Relaxed point defects in La3Sc5O12 (Ia-3d)

Each is one defect in a periodic cell, named by the atoms that it adds and removes. Nearby atoms may have rearranged, and its site needn't be the most stable one. Unless it was free, the lattice is the bulk crystal's, which may come from another functional.

Co in place of one Sc atom (CoLa12O48Sc19, charge -2, atomic moments summing to 2 μB), loosely relaxed in r2SCAN:
80
Lattice="6.5796 6.5796 -6.5796 6.5796 6.5796 6.5796 6.5796 -6.5796 -6.5796" pbc="T T T"
O 12.811 0.725 -11.186
Sc 11.513 0 -9.87
Sc 9.868 3.287 -9.866
O 14.481 2.577 -9.508
O 10.217 1.316 -9.148
Sc 13.162 3.276 -8.228
O 9.157 3.645 -7.88
O 8.546 -0.374 -7.296
O 13.899 4.597 -6.965
O 7.297 -4.596 -6.932
O 12.439 1.976 -6.93
Sc 9.868 -1.649 -6.592
La 9.86 1.634 -6.592
Sc 9.891 4.928 -6.561
La 16.442 4.941 -6.576
Sc 6.585 6.581 -6.576
Sc 13.139 6.558 -6.552
O 7.317 1.973 -6.195
O 11.18 -0.355 -5.873
O 8.559 6.216 -5.881
O 15.124 6.95 -5.873
O 9.131 -2.908 -5.266
O 15.734 2.939 -5.271
O 10.596 3.599 -5.276
La 6.588 -3.298 -4.933
Sc 6.579 3.303 -4.942
La 13.137 3.349 -4.924
O 12.821 5.777 -4.672
O 6.926 -0.726 -4.59
O 13.508 0.701 -4.606
O 10.212 7.952 -4.061
O 9.525 1.301 -4.015
O 16.793 5.268 -4.018
O 7.908 4.004 -3.673
O 14.473 9.177 -3.656
O 5.267 2.584 -3.649
La 4.939 0.003 -3.289
Sc 8.226 0.002 -3.289
La 11.509 0.003 -3.291
Sc 9.886 3.322 -3.277
Sc 16.445 3.3 -3.287
La 8.38 6.582 -3.301
La 14.643 6.588 -3.308
Sc 9.882 9.845 -3.306
Co 11.529 6.577 -3.235
O 5.271 -2.58 -2.939
O 11.85 2.553 -2.925
O 14.469 3.996 -2.925
O 9.524 -1.299 -2.562
O 2.943 1.316 -2.588
O 10.194 5.221 -2.496
O 6.924 0.726 -1.993
O 6.233 5.855 -1.979
O 12.833 7.354 -1.927
La 6.59 3.299 -1.659
La 13.131 9.812 -1.652
Sc 13.149 3.297 -1.639
O 9.136 2.908 -1.314
O 4.016 3.636 -1.312
O 10.587 9.54 -1.306
O 4.598 -0.367 -0.749
O 11.181 0.357 -0.71
O 8.558 6.948 -0.702
O 12.436 4.597 -0.328
La 9.885 4.945 -0.053
Sc 9.869 1.647 0.01
Sc 6.581 6.576 -0.009
Sc 13.155 6.592 -0.021
Sc 9.882 8.232 -0.004
La 3.328 1.634 0.071
O 5.86 1.982 0.307
O 12.432 11.187 0.345
O 7.29 4.591 0.354
O 11.183 6.941 0.732
O 10.592 2.944 1.313
Sc 6.554 3.269 1.638
O 9.524 5.268 2.586
O 5.267 4.034 2.927
Sc 8.225 6.582 3.29
O 6.928 5.877 4.601

Co in place of one Sc atom (CoLa12O48Sc19, charge -4), loosely relaxed in r2SCAN:
80
Lattice="6.5796 6.5796 -6.5796 6.5796 6.5796 6.5796 6.5796 -6.5796 -6.5796" pbc="T T T"
O 12.747 0.846 -10.929
Sc 9.838 -3.312 -9.826
Sc 11.493 -0.018 -9.767
O 14.482 2.582 -9.535
O 10.179 1.316 -9.101
Sc 13.176 3.3 -8.265
O 9.113 3.646 -7.877
O 8.545 -0.388 -7.328
O 12.473 1.967 -6.985
O 13.892 4.606 -6.955
O 7.625 -4.455 -6.827
Sc 9.881 -1.648 -6.593
La 9.836 1.653 -6.59
La 16.504 4.927 -6.556
Sc 9.921 4.96 -6.621
O 7.348 1.914 -6.242
O 11.182 -0.322 -5.912
O 15.223 6.959 -5.862
O 8.86 6.231 -5.653
O 10.582 3.626 -5.347
O 9.211 -2.873 -5.244
O 15.733 2.894 -5.232
La 6.491 -3.418 -5.01
Sc 6.558 3.171 -4.923
La 13.184 3.29 -4.948
O 6.905 -0.706 -4.606
O 13.529 0.748 -4.627
O 12.825 5.88 -4.63
O 9.472 1.338 -4.051
O 16.778 5.255 -3.952
O 10.268 7.938 -3.968
O 5.268 2.498 -3.578
O 7.85 3.999 -3.648
O 14.454 9.107 -3.609
La 8.187 6.606 -3.401
Sc 9.853 -3.266 -3.303
La 4.931 -0.011 -3.264
Sc 8.238 -0.015 -3.325
Sc 9.847 3.315 -3.344
Sc 11.491 6.557 -3.314
La 14.797 6.573 -3.293
La 11.552 0.032 -3.226
O 11.79 2.698 -3.156
O 5.214 -2.564 -2.892
O 14.454 3.947 -2.949
O 9.482 -1.327 -2.595
O 10.188 5.272 -2.582
O 2.974 1.296 -2.517
O 6.986 0.726 -1.986
O 12.781 7.238 -1.992
O 6.248 5.796 -1.937
Sc 13.033 3.156 -1.633
La 6.605 3.292 -1.635
La 13.102 9.937 -1.601
O 10.525 9.488 -1.354
O 9.206 2.931 -1.328
O 4.067 3.664 -1.315
O 11.085 0.131 -0.881
O 4.692 -0.346 -0.762
O 8.566 6.935 -0.7
Co 12.665 1.077 -0.589
O 12.372 4.619 -0.372
Sc 6.668 0.02 -0.017
Sc 10.075 1.657 -0.045
La 9.875 4.939 -0.012
Sc 13.152 6.529 -0.018
Sc 6.594 6.586 0.001
Sc 9.876 8.23 -0.002
La 3.298 1.635 0.059
O 5.944 1.984 0.36
O 7.32 4.608 0.372
O 12.215 10.846 0.398
O 11.197 6.952 0.714
O 10.473 3.013 1.37
Sc 6.608 3.298 1.677
O 9.513 5.315 2.591
O 5.234 3.977 2.894
Sc 9.823 3.313 3.313
Sc 8.192 6.613 3.331
O 6.936 5.602 4.38

Co in place of one Sc atom (CoLa12O48Sc19, charge -3, atomic moments summing to 1.3 μB), loosely relaxed in r2SCAN:
80
Lattice="6.5796 6.5796 -6.5796 6.5796 6.5796 6.5796 6.5796 -6.5796 -6.5796" pbc="T T T"
O 12.748 0.891 -10.941
Sc 11.494 0.004 -9.791
O 14.491 2.616 -9.527
O 10.17 1.318 -9.1
Sc 13.167 3.298 -8.248
O 9.101 3.65 -7.876
O 8.537 -0.397 -7.329
O 12.465 1.966 -6.97
O 13.886 4.601 -6.942
O 7.588 -4.441 -6.77
Sc 9.886 -1.644 -6.601
La 9.823 1.648 -6.597
La 16.53 4.928 -6.568
Sc 9.907 4.957 -6.605
O 7.329 1.9 -6.244
O 11.178 -0.319 -5.901
O 15.2 6.964 -5.878
O 8.832 6.254 -5.68
O 10.587 3.62 -5.329
O 9.221 -2.869 -5.242
O 15.732 2.907 -5.245
La 6.53 -3.359 -4.967
La 13.168 3.282 -4.952
Sc 6.566 3.182 -4.93
O 6.899 -0.736 -4.61
O 13.522 0.714 -4.623
O 12.816 5.873 -4.627
O 9.464 1.333 -4.046
O 16.779 5.272 -3.974
O 10.274 7.948 -3.97
O 7.855 4.006 -3.651
O 5.266 2.505 -3.602
O 14.454 9.114 -3.621
La 8.178 6.616 -3.405
Sc 9.867 -3.26 -3.295
La 4.899 -0.015 -3.271
Sc 8.216 -0.016 -3.322
La 11.502 0.029 -3.287
Sc 3.287 3.277 -3.27
Sc 9.846 3.318 -3.331
Sc 11.485 6.552 -3.308
La 14.791 6.577 -3.293
O 11.79 2.694 -3.071
O 14.465 3.97 -2.955
O 5.217 -2.564 -2.897
O 9.488 -1.312 -2.587
O 10.172 5.276 -2.571
O 2.977 1.318 -2.519
O 6.959 0.717 -1.99
O 6.239 5.812 -1.953
O 12.777 7.234 -1.989
Sc 13.147 3.167 -1.663
La 6.592 3.296 -1.651
La 13.106 9.927 -1.596
O 10.541 9.49 -1.352
O 9.19 2.916 -1.324
O 4.066 3.664 -1.322
O 11.106 0.227 -0.87
O 4.669 -0.352 -0.755
Co 13.032 0.765 -0.805
O 8.559 6.943 -0.706
O 12.398 4.556 -0.381
Sc 6.64 0.006 -0.022
Sc 10 1.635 -0.036
La 9.856 4.934 -0.025
Sc 13.144 6.515 -0.024
Sc 6.596 6.583 -0.007
Sc 9.877 8.228 -0.002
La 3.333 1.639 0.072
O 5.922 1.98 0.355
O 7.319 4.596 0.352
O 12.226 10.863 0.389
O 11.178 6.912 0.708
O 10.519 2.991 1.338
Sc 6.604 3.294 1.664
O 9.454 5.306 2.646
O 5.263 4.015 2.904
Sc 9.822 3.315 3.31
Sc 8.141 6.646 3.41
O 6.845 5.697 4.558

Co in place of one Sc atom (CoLa12O48Sc19, charge +1, atomic moments summing to 4.7 μB), loosely relaxed in r2SCAN:
80
Lattice="6.5796 6.5796 -6.5796 6.5796 6.5796 6.5796 6.5796 -6.5796 -6.5796" pbc="T T T"
O 12.833 0.736 -11.161
Sc 11.517 0 -9.87
Sc 9.869 3.274 -9.849
O 14.523 2.554 -9.505
O 10.196 1.288 -9.137
Sc 13.187 3.296 -8.225
O 9.156 3.664 -7.875
O 8.507 -0.364 -7.318
O 7.295 -4.585 -6.954
O 12.47 1.955 -6.963
O 13.843 4.611 -6.88
Sc 6.583 -6.559 -6.564
Sc 9.841 -1.645 -6.574
La 9.866 1.644 -6.614
Sc 9.889 4.941 -6.551
Sc 6.553 -0.03 -6.548
La 16.44 4.945 -6.549
O 7.264 1.969 -6.282
O 11.168 -0.35 -5.884
O 8.59 6.27 -5.84
O 15.085 6.949 -5.844
O 9.185 -2.991 -5.261
O 15.739 2.916 -5.286
O 10.62 3.601 -5.286
La 6.582 -3.317 -4.931
La 13.158 3.218 -4.944
Sc 6.608 3.285 -4.938
O 6.942 -0.722 -4.608
O 13.513 0.714 -4.613
O 12.644 5.97 -4.556
O 9.51 1.314 -4.014
O 16.777 5.29 -4.025
O 10.381 7.844 -3.899
O 7.944 4.023 -3.657
O 5.281 2.594 -3.643
O 14.441 9.128 -3.6
Sc 9.897 -3.255 -3.261
La 4.937 -0.003 -3.288
Sc 8.224 -0.001 -3.289
La 11.519 -0.001 -3.289
Sc 9.898 3.254 -3.32
Sc 16.449 3.306 -3.311
La 8.254 6.578 -3.291
Co 11.513 6.579 -3.29
La 14.769 6.579 -3.295
O 14.441 4.03 -2.981
O 5.28 -2.595 -2.94
O 11.855 2.539 -2.942
O 10.381 5.314 -2.681
O 9.51 -1.316 -2.568
O 2.939 1.322 -2.578
O 6.941 0.724 -1.974
O 6.253 5.843 -1.999
O 12.645 7.19 -2.025
Sc 13.141 3.319 -1.653
La 6.585 3.319 -1.648
La 13.157 9.943 -1.642
O 9.184 2.991 -1.323
O 3.978 3.673 -1.334
O 10.618 9.559 -1.294
O 4.597 -0.352 -0.751
O 11.17 0.352 -0.696
O 8.59 6.887 -0.741
O 12.41 4.584 -0.314
La 3.298 1.65 -0.073
Sc 6.553 0.029 -0.034
Sc 9.841 1.647 -0.008
Sc 6.582 6.559 -0.017
Sc 9.888 8.216 -0.031
La 9.876 4.923 0.072
O 5.83 1.996 0.313
O 7.294 4.585 0.374
O 12.467 11.203 0.381
O 11.176 6.931 0.751
O 10.559 2.906 1.334
Sc 6.562 3.26 1.653
O 9.518 5.258 2.576
O 5.273 4.04 2.938
Sc 8.224 6.579 3.29
O 6.933 5.866 4.612

Co in place of one Sc atom (CoLa12O48Sc19, charge +3, atomic moments summing to 2.8 μB), loosely relaxed in r2SCAN:
80
Lattice="6.5796 6.5796 -6.5796 6.5796 6.5796 6.5796 6.5796 -6.5796 -6.5796" pbc="T T T"
O 12.839 0.745 -11.148
Sc 11.517 0 -9.87
Sc 9.872 3.268 -9.836
O 14.539 2.562 -9.497
O 10.191 1.276 -9.125
Sc 13.184 3.307 -8.221
O 9.157 3.67 -7.866
O 8.491 -0.371 -7.309
O 7.291 -4.575 -6.96
O 12.477 1.94 -6.984
O 13.801 4.628 -6.84
Sc 6.579 -6.547 -6.559
Sc 9.843 -1.649 -6.563
La 9.868 1.642 -6.632
Sc 6.559 -0.063 -6.482
Sc 9.892 4.948 -6.542
La 16.443 4.948 -6.53
O 7.221 1.952 -6.323
O 11.169 -0.348 -5.887
O 15.069 6.955 -5.851
O 8.604 6.293 -5.82
O 15.741 2.91 -5.295
O 10.639 3.612 -5.277
O 9.226 -3.031 -5.243
La 13.184 3.146 -4.951
La 6.576 -3.344 -4.924
Sc 6.606 3.274 -4.941
O 6.945 -0.744 -4.597
O 13.522 0.702 -4.626
O 12.607 6.064 -4.482
O 9.507 1.302 -4.033
O 16.772 5.303 -4.036
O 10.422 7.773 -3.805
O 7.961 4.016 -3.665
O 5.28 2.596 -3.64
O 14.427 9.106 -3.576
Sc 9.891 3.189 -3.354
La 4.908 -0.003 -3.288
Sc 8.223 -0.001 -3.29
La 11.547 -0.002 -3.29
Sc 16.452 3.313 -3.323
La 8.198 6.578 -3.294
Co 11.515 6.58 -3.29
La 14.83 6.581 -3.292
Sc 9.889 -3.19 -3.227
O 14.426 4.051 -3.005
O 5.278 -2.597 -2.941
O 11.854 2.532 -2.949
O 10.423 5.387 -2.775
O 2.931 1.335 -2.59
O 9.507 -1.304 -2.549
O 12.608 7.093 -2.099
O 6.945 0.746 -1.985
O 6.26 5.834 -2.013
La 6.584 3.344 -1.653
Sc 13.138 3.329 -1.661
La 13.183 10.015 -1.637
O 9.227 3.031 -1.34
O 3.974 3.692 -1.35
O 10.637 9.548 -1.303
O 4.598 -0.343 -0.758
O 8.604 6.864 -0.763
O 11.17 0.351 -0.694
O 12.39 4.593 -0.323
Sc 6.56 0.063 -0.1
La 3.267 1.657 -0.145
Sc 9.843 1.649 -0.019
Sc 6.578 6.547 -0.023
Sc 9.89 8.209 -0.04
La 9.844 4.917 0.142
O 5.811 1.987 0.322
O 7.29 4.576 0.381
O 12.474 11.218 0.4
O 11.177 6.922 0.758
O 10.552 2.886 1.349
Sc 6.56 3.251 1.661
O 9.509 5.245 2.587
O 5.272 4.046 2.945
Sc 8.225 6.579 3.29
O 6.942 5.879 4.625

Co in place of one Sc atom (CoLa24O96Sc39, charge -1, atomic moments summing to 2.9 μB), relaxed in r2SCAN:
160
Lattice="0 0 -13.1591 0 13.1591 0 13.1591 0 0" pbc="T T T"
Sc 9.866 1.646 -13.155
La 9.866 4.934 -13.152
Sc -0.001 6.578 -13.157
Sc 6.578 6.582 -13.153
La 3.291 8.222 -13.151
Sc 9.865 8.227 -13.157
Sc 3.304 11.514 -13.153
Sc 0.005 0.004 -13.147
La 3.319 1.637 -13.113
La 9.862 11.52 -13.143
Sc 6.562 13.154 -13.13
O 5.857 1.988 -12.832
O 7.296 4.597 -12.806
O 0.717 8.558 -12.811
O 12.439 11.182 -12.81
O 8.548 0.36 -12.441
O 4.6 6.226 -12.447
O 11.179 6.932 -12.441
O 1.986 12.804 -12.447
O 4.013 10.198 -11.857
O 10.591 2.939 -11.846
O 2.564 3.646 -11.843
O 9.146 9.519 -11.847
La 0.008 3.274 -11.508
Sc 6.566 3.283 -11.515
Sc 0.004 9.874 -11.515
La 6.551 9.916 -11.505
O 12.817 0.723 -11.18
O 0.348 5.861 -11.181
O 6.929 7.293 -11.182
O 6.207 12.429 -11.196
O 3.663 1.328 -10.601
O 9.519 5.268 -10.589
O 2.938 7.888 -10.594
O 10.215 11.847 -10.592
O 7.884 2.577 -10.225
O 5.268 4.026 -10.226
O 11.848 9.153 -10.224
O 1.322 10.588 -10.23
La 1.753 0.001 -9.869
Co 4.935 0 -9.869
La 8.119 0 -9.87
Sc 11.515 0 -9.869
Sc 3.307 3.261 -9.874
Sc 9.864 3.278 -9.866
Sc 1.648 6.58 -9.869
La 4.93 6.579 -9.869
Sc 8.221 6.58 -9.869
La 11.513 6.58 -9.869
Sc 3.307 9.898 -9.864
Sc 9.864 9.881 -9.873
O 1.322 2.572 -9.508
O 11.848 4.007 -9.515
O 5.267 9.133 -9.513
O 7.884 10.583 -9.513
O 10.214 1.311 -9.146
O 2.938 5.272 -9.144
O 9.519 7.891 -9.149
O 3.663 11.832 -9.138
O 6.929 5.865 -8.556
O 0.348 7.298 -8.557
O 12.817 12.437 -8.558
O 6.207 0.731 -8.542
La 6.551 3.244 -8.233
Sc 0.004 3.286 -8.224
La 0.008 9.885 -8.23
Sc 6.565 9.876 -8.223
O 4.014 2.961 -7.881
O 9.146 3.64 -7.892
O 2.564 9.513 -7.895
O 10.59 10.22 -7.893
O 1.986 0.355 -7.291
O 11.178 6.227 -7.297
O 4.6 6.934 -7.292
O 8.548 12.799 -7.298
O 12.439 1.977 -6.929
O 0.717 4.602 -6.927
O 7.296 8.562 -6.932
O 5.856 11.171 -6.906
Sc 6.562 0.005 -6.608
Sc 3.304 1.646 -6.585
La 9.861 1.639 -6.595
La 3.292 4.937 -6.587
Sc 9.864 4.932 -6.581
Sc -0.001 6.582 -6.581
Sc 6.578 6.577 -6.585
Sc 3.285 8.228 -6.578
La 9.866 8.226 -6.587
La 3.318 11.523 -6.626
Sc 9.866 11.514 -6.584
Sc 0.005 13.156 -6.591
O 7.305 1.974 -6.224
O 5.861 4.6 -6.228
O 12.439 8.56 -6.229
O 0.722 11.181 -6.231
O 8.557 6.231 -5.859
O 1.973 6.935 -5.856
O 11.18 12.806 -5.864
O 4.601 0.356 -5.843
O 2.572 2.936 -5.271
O 10.591 3.641 -5.269
O 4.01 9.517 -5.268
O 9.152 10.218 -5.267
La 0.004 3.282 -4.935
Sc 6.584 3.291 -4.939
Sc 0.005 9.871 -4.938
La 6.578 9.877 -4.931
O 0.348 0.718 -4.6
O 12.807 5.86 -4.601
O 6.231 7.299 -4.6
O 6.93 12.435 -4.597
O 9.52 1.313 -4.009
O 3.64 5.269 -4.01
O 10.223 7.892 -4.011
O 2.938 11.845 -4.004
O 5.269 2.577 -3.645
O 7.897 4.014 -3.646
O 1.313 9.147 -3.64
O 11.849 10.589 -3.644
Sc 1.648 0 -3.29
La 4.939 0 -3.29
Sc 8.221 0 -3.29
La 11.515 0 -3.29
Sc 3.291 3.285 -3.287
Sc 9.87 3.288 -3.292
La 1.647 6.58 -3.289
Sc 4.935 6.58 -3.29
La 8.223 6.58 -3.289
Sc 11.515 6.58 -3.289
Sc 3.291 9.875 -3.292
Sc 9.87 9.871 -3.288
O 11.849 2.571 -2.936
O 1.312 4.012 -2.939
O 7.897 9.145 -2.933
O 5.269 10.582 -2.934
O 2.939 1.315 -2.575
O 10.223 5.267 -2.568
O 3.641 7.89 -2.569
O 9.52 11.847 -2.57
O 6.93 0.725 -1.982
O 6.231 5.861 -1.98
O 12.807 7.3 -1.978
O 0.348 12.441 -1.979
Sc 0.005 3.288 -1.642
La 6.577 3.282 -1.648
La 0.004 9.877 -1.644
Sc 6.584 9.868 -1.641
O 9.151 2.941 -1.312
O 4.01 3.642 -1.311
O 10.591 9.518 -1.31
O 2.572 10.224 -1.308
O 11.18 0.354 -0.715
O 1.973 6.224 -0.723
O 8.558 6.929 -0.721
O 4.602 12.804 -0.736
O 12.439 4.599 -0.35
O 5.861 8.559 -0.351
O 7.305 11.185 -0.355
O 0.723 1.978 -0.349
Sc 3.285 4.931 -0.001

Au in place of one Sc atom (AuLa12O48Sc19, charge -2), loosely relaxed in r2SCAN:
80
Lattice="6.5796 6.5796 -6.5796 6.5796 6.5796 6.5796 6.5796 -6.5796 -6.5796" pbc="T T T"
O 12.797 0.928 -10.915
Sc 16.428 3.286 -9.863
Sc 11.515 0.011 -9.809
O 14.484 2.612 -9.501
O 10.182 1.306 -9.103
Sc 13.157 3.288 -8.232
O 9.133 3.646 -7.887
O 8.535 -0.389 -7.307
O 12.444 1.952 -6.969
O 7.651 -4.296 -6.9
O 13.879 4.581 -6.917
Sc 9.866 -1.668 -6.596
Sc 6.575 0.006 -6.575
La 9.845 1.647 -6.589
Sc 9.908 4.936 -6.58
Sc 13.188 6.562 -6.581
La 16.476 4.881 -6.532
O 7.347 1.946 -6.225
O 11.182 -0.362 -5.901
O 15.143 6.94 -5.829
O 8.828 6.253 -5.685
O 10.612 3.607 -5.292
O 9.202 -2.899 -5.237
O 15.722 2.886 -5.231
La 6.578 -3.309 -4.913
Sc 6.557 3.234 -4.935
La 13.156 3.262 -4.941
O 6.917 -0.704 -4.593
O 13.504 0.743 -4.642
O 12.786 5.862 -4.614
O 9.532 1.31 -4.032
O 16.811 5.262 -3.994
O 10.255 7.922 -3.966
O 7.886 3.993 -3.651
O 5.272 2.518 -3.602
O 14.478 9.122 -3.638
La 11.515 -0.111 -3.379
La 8.193 6.586 -3.398
La 4.935 -0.005 -3.266
Sc 8.232 0.007 -3.298
Sc 3.301 3.268 -3.267
Sc 9.881 3.291 -3.31
Sc 11.497 6.567 -3.285
La 14.792 6.586 -3.306
Sc 16.428 9.867 -3.28
O 11.868 2.69 -2.973
O 14.489 4.055 -2.969
O 5.248 -2.567 -2.926
O 9.469 -1.346 -2.632
O 2.934 1.293 -2.561
O 10.213 5.252 -2.559
O 6.967 0.719 -1.96
O 6.235 5.795 -1.961
O 12.801 7.259 -1.976
Sc 13.179 3.397 -1.656
La 6.593 3.297 -1.642
La 13.123 9.941 -1.618
O 9.145 2.927 -1.314
O 4.049 3.639 -1.319
O 10.532 9.49 -1.334
O 10.905 0.189 -0.954
O 4.66 -0.377 -0.762
O 8.564 6.916 -0.704
Au 12.723 0.945 -0.516
O 12.394 4.63 -0.339
Sc 9.863 1.633 -0.015
La 9.876 4.927 -0.01
Sc 6.598 6.57 -0.031
Sc 9.868 8.216 -0.001
La 3.361 1.61 0.077
O 5.903 1.965 0.357
O 7.308 4.598 0.375
O 12.236 10.915 0.352
O 11.19 6.946 0.724
O 10.535 2.939 1.319
Sc 6.595 3.276 1.663
O 9.541 5.268 2.543
O 5.23 3.976 2.891
Sc 8.22 6.568 3.245
O 6.907 5.647 4.328

Au in place of one Sc atom (AuLa12O48Sc19, charge +1, atomic moments summing to 0.9 μB), relaxed in r2SCAN:
80
Lattice="6.5796 6.5796 -6.5796 6.5796 6.5796 6.5796 6.5796 -6.5796 -6.5796" pbc="T T T"
O 12.814 0.706 -11.282
Sc 11.512 -0.007 -9.906
O 14.453 2.556 -9.536
O 10.245 1.309 -9.168
Sc 13.148 3.281 -8.228
O 9.152 3.638 -7.894
O 8.557 -0.347 -7.314
O 7.415 -4.472 -6.918
O 12.438 1.98 -6.915
O 13.869 4.599 -6.94
Sc 9.875 -1.632 -6.591
Sc 6.58 0 -6.58
La 9.871 1.646 -6.585
Sc 9.843 4.931 -6.593
La 16.416 4.903 -6.579
O 7.313 1.963 -6.219
O 11.187 -0.347 -5.85
O 8.466 6.238 -5.902
O 15.157 6.928 -5.882
O 15.719 2.94 -5.269
O 10.567 3.658 -5.272
O 9.174 -2.897 -5.248
La 6.606 -3.222 -4.94
Sc 6.586 3.26 -4.916
La 13.157 3.298 -4.941
O 6.939 -0.727 -4.604
O 13.52 0.688 -4.586
O 12.816 5.858 -4.602
O 9.523 1.305 -4.005
O 16.803 5.265 -4.005
O 10.209 7.877 -4.038
O 5.268 2.555 -3.63
O 7.892 4.021 -3.638
O 14.473 9.139 -3.639
Sc 3.29 -3.29 -3.29
La 4.933 0 -3.29
Sc 8.223 -0.002 -3.281
La 11.502 0.003 -3.34
Sc 3.29 3.29 -3.29
Sc 9.87 3.289 -3.29
Sc 11.517 6.581 -3.299
La 14.807 6.579 -3.29
La 8.24 6.575 -3.242
O 5.266 -2.56 -2.942
O 11.848 2.557 -2.942
O 14.471 4.024 -2.949
O 2.937 1.314 -2.575
O 10.218 5.273 -2.575
O 9.531 -1.297 -2.542
O 6.923 0.721 -1.978
O 6.221 5.891 -1.995
O 12.8 7.306 -1.976
Sc 13.153 3.319 -1.663
La 6.582 3.281 -1.639
La 13.133 9.801 -1.641
O 9.173 2.921 -1.308
O 4.021 3.64 -1.31
O 10.565 9.477 -1.333
O 4.582 -0.349 -0.698
O 11.274 0.341 -0.679
O 8.553 6.926 -0.731
O 12.427 4.616 -0.361
Au 0.001 -0.001 -0.001
Sc 6.58 -0.001 0
Sc 9.897 1.647 0.013
La 3.323 1.676 -0.001
La 9.869 4.933 0.004
Sc 6.58 6.579 -0.001
Sc 9.865 8.212 0.011
O 7.302 4.6 0.334
O 12.325 11.05 0.338
O 5.871 1.979 0.36
O 11.182 6.926 0.734
O 10.588 2.941 1.313
Sc 6.591 3.298 1.647
O 9.495 5.27 2.588
O 5.286 4.022 2.954
Sc 3.29 3.29 3.289
Sc 8.229 6.586 3.325
O 6.927 5.873 4.701

Au in place of one Sc atom (AuLa12O48Sc19), loosely relaxed in r2SCAN:
80
Lattice="6.5796 6.5796 -6.5796 6.5796 6.5796 6.5796 6.5796 -6.5796 -6.5796" pbc="T T T"
O 12.844 0.738 -11.178
Sc 11.55 -0.007 -9.879
Sc 9.894 3.29 -9.802
O 14.471 2.586 -9.465
O 10.261 1.306 -9.109
Sc 13.132 3.283 -8.199
O 9.253 3.636 -7.759
O 8.53 -0.326 -7.337
O 13.941 4.588 -6.974
O 7.306 -4.603 -6.934
O 12.333 2.049 -6.841
Sc 9.849 -1.641 -6.619
Sc 13.132 0.012 -6.574
La 9.795 1.59 -6.636
La 16.45 4.959 -6.602
Sc 6.601 6.593 -6.559
Sc 9.955 4.992 -6.496
O 7.18 1.935 -6.391
O 11.141 -0.341 -5.883
O 8.574 6.226 -5.911
O 15.177 6.954 -5.902
O 9.093 -2.843 -5.277
O 15.768 2.938 -5.284
Sc 6.602 3.234 -4.975
La 6.589 -3.297 -4.916
La 13.306 3.235 -4.924
O 10.806 4.268 -4.797
O 6.906 -0.701 -4.657
O 13.089 5.814 -4.734
O 13.53 0.716 -4.596
O 10.068 7.998 -4.151
O 9.498 1.386 -4.105
O 16.797 5.282 -4.002
O 5.286 2.574 -3.663
O 7.924 3.936 -3.684
Au 11.615 5.659 -3.451
O 14.462 9.139 -3.544
Sc 8.231 0.004 -3.377
La 4.931 0.006 -3.286
La 11.523 0.012 -3.316
Sc 3.321 3.288 -3.282
La 14.783 6.597 -3.289
La 8.358 6.667 -3.302
Sc 9.816 3.24 -3.146
O 5.277 -2.545 -2.927
O 11.828 2.481 -2.901
O 14.501 3.955 -2.907
O 9.54 -1.253 -2.609
O 2.962 1.315 -2.595
O 10.072 5.217 -2.286
O 6.957 0.718 -2.052
O 12.607 6.827 -2.135
O 6.247 5.875 -1.966
La 6.564 3.338 -1.655
La 13.108 9.976 -1.674
Sc 13.136 3.274 -1.636
O 9.092 2.895 -1.256
O 4.044 3.65 -1.318
O 10.635 9.555 -1.335
O 4.646 -0.34 -0.723
O 11.211 0.342 -0.711
O 8.504 7.004 -0.67
O 12.383 4.511 -0.282
Sc 6.646 0.031 -0.098
Sc 13.057 6.493 -0.066
Sc 9.926 1.647 0.028
Sc 9.901 8.234 -0.045
La 3.321 1.666 0.068
La 9.795 4.935 0.116
O 5.919 1.979 0.301
O 7.275 4.62 0.393
O 12.464 11.187 0.378
O 11.142 6.904 0.735
O 10.557 2.924 1.396
Sc 6.601 3.24 1.657
O 9.495 5.247 2.64
O 5.274 4.018 2.889
Sc 3.293 3.275 3.243
Sc 8.227 6.591 3.323
O 6.919 5.829 4.607

Au in place of one Sc atom (AuLa12O48Sc19, charge +2), loosely relaxed in r2SCAN:
80
Lattice="6.5796 6.5796 -6.5796 6.5796 6.5796 6.5796 6.5796 -6.5796 -6.5796" pbc="T T T"
O 12.876 0.723 -11.156
Sc 11.574 -0.021 -9.87
O 14.529 2.563 -9.5
O 10.227 1.271 -9.172
Sc 13.199 3.303 -8.204
O 9.212 3.65 -7.891
O 8.602 -0.371 -7.242
O 12.483 1.913 -6.993
O 7.264 -4.527 -6.941
O 13.758 4.609 -6.786
Sc 6.575 -6.565 -6.571
La 9.937 1.634 -6.598
Sc 9.903 -1.672 -6.535
Sc 6.69 0.112 -6.496
Sc 9.92 4.919 -6.532
La 16.457 4.916 -6.533
O 7.371 2.015 -6.178
O 11.23 -0.375 -5.86
O 8.579 6.234 -5.886
O 15.014 6.91 -5.787
O 15.744 2.899 -5.291
O 9.176 -2.98 -5.229
O 10.672 3.592 -5.249
La 6.669 -3.368 -4.874
La 13.204 3.058 -4.95
Sc 6.565 3.316 -4.934
O 6.949 -0.815 -4.657
O 13.543 0.675 -4.629
O 9.548 1.217 -4.059
O 11.402 7.04 -4.104
O 10.256 7.945 -4.12
O 16.83 5.279 -4.029
O 7.922 3.963 -3.667
O 14.544 9.176 -3.686
O 5.249 2.576 -3.648
Sc 8.246 -0.07 -3.354
La 4.924 0 -3.366
Sc 3.347 -3.286 -3.286
La 11.54 -0.048 -3.269
Sc 9.862 3.147 -3.314
Sc 16.448 3.306 -3.312
La 8.31 6.505 -3.327
La 14.867 6.653 -3.273
Sc 9.924 9.917 -3.235
O 14.391 4.083 -3.048
O 5.325 -2.598 -2.939
O 11.877 2.478 -2.934
O 2.914 1.328 -2.598
O 9.512 -1.338 -2.533
O 10.075 5.042 -2.53
Au 11.691 6.119 -2.376
O 6.944 0.675 -2.063
O 6.296 5.801 -2.01
O 13.086 7.444 -1.916
La 6.583 3.309 -1.674
Sc 13.149 3.327 -1.705
La 13.233 9.937 -1.652
O 9.101 2.827 -1.296
O 3.966 3.661 -1.347
O 10.635 9.513 -1.303
O 4.612 -0.36 -0.756
O 12.269 4.92 -0.778
O 11.151 0.332 -0.663
O 8.596 6.88 -0.728
Sc 6.572 0.062 -0.214
La 3.287 1.636 -0.1
Sc 6.597 6.519 -0.036
Sc 9.908 8.192 -0.023
Sc 9.829 1.608 0.062
La 9.76 4.874 0.068
O 5.854 1.963 0.243
O 12.442 11.209 0.349
O 7.289 4.551 0.374
O 11.231 6.946 0.758
O 10.667 2.944 1.282
Sc 6.559 3.198 1.638
O 9.544 5.253 2.569
O 5.301 4.008 2.945
Sc 8.238 6.551 3.295
O 6.94 5.88 4.619
